Relaxed crystal structures

Pb2LaF7 (Imm2), relaxed in r2SCAN:
{"group": "Imm2", "cell": {"a": 4.142, "b": 12.665, "c": 5.999}, "sites": [["La", "2a", 0, 0, 0], ["Pb", "4d", 0, 0.3302, -0.0032], ["F", "2b", 0, 0.5, 0.1865], ["F", "4d", 0, 0.3944, 0.5921], ["F", "4d", 0, 0.1114, 0.3395], ["F", "4d", 0, 0.1602, 0.7785]]}

KPbLaF6 (Imm2), relaxed in r2SCAN:
{"group": "Imm2", "cell": {"a": 4.162, "b": 6.02, "c": 12.419}, "sites": [["La", "2a", 0, 0, 0], ["K", "2a", 0, 0, 0.334], ["Pb", "2a", 0, 0, 0.6745], ["F", "4d", 0, 0.2788, 0.505], ["F", "4d", 0, 0.2518, 0.1542], ["F", "4d", 0, 0.2237, 0.8401]]}

Pb2LaF7 (I4), relaxed in r2SCAN:
{"group": "I4", "cell": {"a": 9.385, "c": 17.766}, "sites": [["La", "8c", 0.3112, 0.8927, 0], ["La", "2a", 0, 0, 0.1715], ["Pb", "2a", 0, 0, 0.8182], ["Pb", "2a", 0, 0, 0.4981], ["Pb", "8c", 0.3937, 0.1944, 0.1653], ["Pb", "8c", 0.3864, 0.197, 0.8332], ["F", "4b", 0, 0.5, 0.0813], ["F", "4b", 0, 0.5, 0.9193], ["F", "4b", 0, 0.5, 0.2504], ["F", "8c", 0.4227, 0.7079, 0.0796], ["F", "8c", 0.4189, 0.7073, 0.918], ["F", "8c", 0.1954, 0.0847, 0.2607], ["F", "8c", 0.2109, 0.0935, 0.7345], ["F", "8c", 0.2983, 0.1476, 0.0029], ["F", "8c", 0.2246, 0.9154, 0.1273], ["F", "8c", 0.2149, 0.9084, 0.8774], ["F", "2a", 0, 0, 0.0254]]}

Pb2LaF7 (Cm), relaxed in r2SCAN:
{"group": "Im", "cell": {"a": 9.365, "b": 17.926, "c": 9.354, "beta": 89.7}, "sites": [["La", "2a", 0.306, 0, 0.895], ["La", "2a", 0.1135, 0, 0.2851], ["La", "2a", 0.6792, 0, 0.1053], ["La", "2a", 0.8984, 0, 0.6625], ["La", "2a", 0.4948, 0, 0.4951], ["Pb", "4b", 0.0054, 0.179, -0.0136], ["Pb", "4b", 0.3725, 0.1687, 0.1781], ["Pb", "4b", 0.8021, 0.166, 0.3636], ["Pb", "4b", 0.6052, 0.1694, 0.7977], ["Pb", "4b", 0.182, 0.1661, 0.6015], ["F", "4b", 0.0072, 0.0802, 0.4775], ["F", "4b", 0.5077, 0.0805, -0.016], ["F", "4b", 0.0022, 0.2489, 0.4879], ["F", "4b", 0.4234, 0.0764, 0.6964], ["F", "4b", 0.2993, 0.077, 0.4156], ["F", "4b", 0.58, 0.0784, 0.2997], ["F", "4b", 0.6993, 0.0763, 0.5709], ["F", "4b", 0.2087, 0.2657, 0.081], ["F", "4b", 0.9089, 0.2643, 0.2002], ["F", "4b", 0.7903, 0.2635, 0.8933], ["F", "4b", 0.097, 0.2643, 0.7802], ["F", "2a", 0.3366, 0, 0.1553], ["F", "2a", 0.8554, 0, 0.287], ["F", "2a", 0.7423, 0, 0.8593], ["F", "2a", 0.1528, 0, 0.6938], ["F", "4b", 0.238, 0.129, 0.9179], ["F", "4b", 0.1112, 0.129, 0.2093], ["F", "4b", 0.7897, 0.1207, 0.0962], ["F", "4b", 0.9477, 0.1215, 0.7557], ["F", "2a", 0.0726, 0, 1.023]]}

Pb2LaF7 (I4/m), no spin, relaxed in r2SCAN:
{"group": "I4/m", "cell": {"a": 9.32, "c": 17.901}, "sites": [["La", "8h", 0.3085, 0.8958, 0], ["La", "2b", 0, 0, 0.5], ["Pb", "4e", 0, 0, 0.1778], ["Pb", "16i", 0.3835, 0.1912, 0.1674], ["F", "8g", 0, 0.5, 0.0804], ["F", "4d", 0, 0.5, 0.25], ["F", "16i", 0.4247, 0.7013, 0.0767], ["F", "16i", 0.2107, 0.0921, 0.2657], ["F", "8h", 0.3021, 0.1516, 0], ["F", "16i", 0.2234, 0.9079, 0.1252], ["F", "2a", 0, 0, 0]]}

Pb2LaF7 (P1), relaxed in r2SCAN:
{"group": "P1", "cell": {"a": 9.359, "b": 9.34, "c": 11.092, "alpha": 64.96, "beta": 65.07, "gamma": 89.62}, "sites": [["La", "1a", 0.308, 0.896, 0], ["La", "1a", 0.1188, 0.2995, -0.0081], ["La", "1a", 0.5103, 0.5034, -0.0109], ["La", "1a", 0.8425, 0.8325, 0.3405], ["La", "1a", 0.796, 0.975, 0.6722], ["Pb", "1a", 0.6909, 0.1106, -0.0168], ["Pb", "1a", 0.9072, 0.6873, -0.0101], ["Pb", "1a", 0.1868, 0.1764, 0.6269], ["Pb", "1a", 0.2368, 0.0273, 0.3191], ["Pb", "1a", 0.6496, 0.2208, 0.3216], ["Pb", "1a", 0.4492, 0.636, 0.3257], ["Pb", "1a", 0.035, 0.4487, 0.3142], ["Pb", "1a", 0.5679, 0.3696, 0.6507], ["Pb", "1a", 0.9808, 0.5535, 0.662], ["Pb", "1a", 0.3651, 0.7806, 0.6591], ["F", "1a", 0.924, 0.4047, 0.1517], ["F", "1a", 0.1055, 0.5794, 0.8207], ["F", "1a", 0.4274, 0.9026, 0.1633], ["F", "1a", 0.5699, 0.0826, 0.8069], ["F", "1a", 0.7622, 0.2441, 0.4948], ["F", "1a", 0.2612, 0.7464, 0.4925], ["F", "1a", 0.3602, 0.6246, 0.1476], ["F", "1a", 0.2319, 0.3525, 0.1458], ["F", "1a", 0.5073, 0.2306, 0.1527], ["F", "1a", 0.6352, 0.5003, 0.1429], ["F", "1a", 0.5116, 0.7829, 0.8346], ["F", "1a", 0.3866, 0.5005, 0.8362], ["F", "1a", 0.6654, 0.3878, 0.8265], ["F", "1a", 0.7842, 0.6604, 0.8173], ["F", "1a", 0.9461, 0.8328, 0.5184], ["F", "1a", 0.6701, 0.9387, 0.5201], ["F", "1a", 0.5585, 0.6647, 0.5062], ["F", "1a", 0.8382, 0.5497, 0.5113], ["F", "1a", 0.4813, 0.3474, 0.4649], ["F", "1a", 0.1855, 0.4702, 0.4596], ["F", "1a", 0.0613, 0.1674, 0.4572], ["F", "1a", 0.3665, 0.056, 0.464], ["F", "1a", 0.3265, 0.1518, 1.0104], ["F", "1a", 0.1103, 0.7805, 0.263], ["F", "1a", 0.9831, 0.0977, 0.2545], ["F", "1a", 0.8972, 0.3064, -0.0619], ["F", "1a", 0.1501, 0.6742, 0.0313], ["F", "1a", 0.6915, 0.9924, 0.2322], ["F", "1a", 0.803, 0.6647, 0.2407], ["F", "1a", 0.3039, -0.0161, 0.7658], ["F", "1a", 0.2542, 0.3205, 0.7474], ["F", "1a", 0.7147, 0.8632, 0.9434], ["F", "1a", 0.8911, 0.1857, 0.7187], ["F", "1a", 0.0316, 0.9091, 0.7123], ["F", "1a", 0.0511, 0.0031, 0.0394]]}

PbLaSnF7 (Cm), relaxed in r2SCAN:
{"group": "Im", "cell": {"a": 12.695, "b": 4.041, "c": 6.145, "beta": 91.68}, "sites": [["La", "2a", 0, 0, 0], ["Pb", "2a", 0.3465, 0, -0.0146], ["Sn", "2a", 0.6887, 0, -0.0348], ["F", "2a", 0.4996, 0, 0.2547], ["F", "2a", 0.3789, 0, 0.5961], ["F", "2a", 0.5833, 0, 0.684], ["F", "2a", 0.1869, 0, 0.3079], ["F", "2a", 0.9443, 0, 0.3772], ["F", "2a", 0.1628, 0, 0.8424], ["F", "2a", 0.8311, 0, 0.7681]]}

PbLaSnF7 (P1), no spin, relaxed in r2SCAN:
{"group": "P1", "cell": {"a": 8.753, "b": 8.712, "c": 9.173, "alpha": 102.89, "beta": 74.16, "gamma": 89.88}, "sites": [["La", "1a", 0.2625, 0.7375, 0], ["La", "1a", 0.2468, 0.26, 0.0306], ["La", "1a", 0.7532, 0.2713, -0.0053], ["La", "1a", 0.7484, 0.7436, -0.015], ["Sn", "1a", 0.9049, 0.0775, 0.3215], ["Sn", "1a", 0.0659, 0.9207, 0.6111], ["Sn", "1a", 0.4407, 0.6266, 0.3504], ["Sn", "1a", 0.547, 0.3835, 0.6566], ["Pb", "1a", 0.4567, 0.1033, 0.3057], ["Pb", "1a", 0.9112, 0.6253, 0.3244], ["Pb", "1a", 0.5185, 0.9263, 0.6853], ["Pb", "1a", 0.0698, 0.4019, 0.5821], ["F", "1a", 0.3476, 0.0019, 0.0306], ["F", "1a", 0.6712, 1.0103, -0.0008], ["F", "1a", 0.9812, 0.3658, 0.0707], ["F", "1a", -0.0009, 0.6721, 1.012], ["F", "1a", 0.0905, 0.866, 0.2565], ["F", "1a", 0.0187, 0.068, 0.086], ["F", "1a", 0.7145, 0.2159, 0.2536], ["F", "1a", 0.7621, 0.8932, 0.2407], ["F", "1a", 0.9232, 0.142, 0.7497], ["F", "1a", 0.9484, 0.8294, 0.7959], ["F", "1a", 0.2945, 0.7686, 0.7437], ["F", "1a", 0.2834, 0.1077, 0.7779], ["F", "1a", 0.6815, 0.5506, 0.1574], ["F", "1a", 0.2206, 0.5409, 0.1576], ["F", "1a", 0.4645, 0.7631, 0.1607], ["F", "1a", 0.4726, 0.3003, 0.1473], ["F", "1a", 0.3159, 0.4505, 0.8449], ["F", "1a", 0.8106, 0.472, 0.8355], ["F", "1a", 0.5503, 0.2511, 0.8441], ["F", "1a", 0.5488, 0.7038, 0.8507], ["F", "1a", 0.1777, 0.2482, 0.3166], ["F", "1a", 0.5802, 0.1354, 0.534], ["F", "1a", 0.8799, 0.4203, 0.4605], ["F", "1a", 0.8536, 0.865, 0.544], ["F", "1a", 0.6229, 0.6595, 0.471], ["F", "1a", 0.0901, 0.6382, 0.5041], ["F", "1a", 0.4256, 0.8747, 0.4595], ["F", "1a", 0.3733, 0.341, 0.5153]]}

Pb2LaF7 (C2/m), no spin, relaxed in r2SCAN:
{"group": "C2/m", "cell": {"a": 12.065, "b": 12.303, "c": 9.402, "beta": 110.34}, "sites": [["La", "4i", 0.2605, 0, -0.0018], ["La", "4g", 0, 0.2615, 0], ["Pb", "4i", 0.0938, 0, 0.3694], ["Pb", "4i", 0.5814, 0, 0.3398], ["Pb", "8j", 0.3262, 0.2369, 0.3403], ["F", "8j", 0.1628, 0.1662, -0.0187], ["F", "4i", 0.2557, 0, 0.254], ["F", "4i", 0.8877, 0, 0.2469], ["F", "8j", 0.0879, 0.1692, 0.2336], ["F", "8j", 0.4248, 0.1181, 0.1593], ["F", "8j", 0.6553, 0.114, 0.1539], ["F", "8j", 0.2672, 0.1426, 0.5257], ["F", "4h", 0, 0.1584, 0.5], ["F", "4h", 0, 0.3794, 0.5]]}

Sr2LaF7 (Imm2), relaxed in r2SCAN:
{"group": "Imm2", "cell": {"a": 4.071, "b": 12.097, "c": 6.033}, "sites": [["La", "2a", 0, 0, 0], ["Sr", "4d", 0, 0.3148, 1.0322], ["F", "2b", 0, 0.5, 0.1682], ["F", "4d", 0, 0.3877, 0.5564], ["F", "4d", 0, 0.1466, 0.3068], ["F", "4d", 0, 0.1636, 0.7652]]}
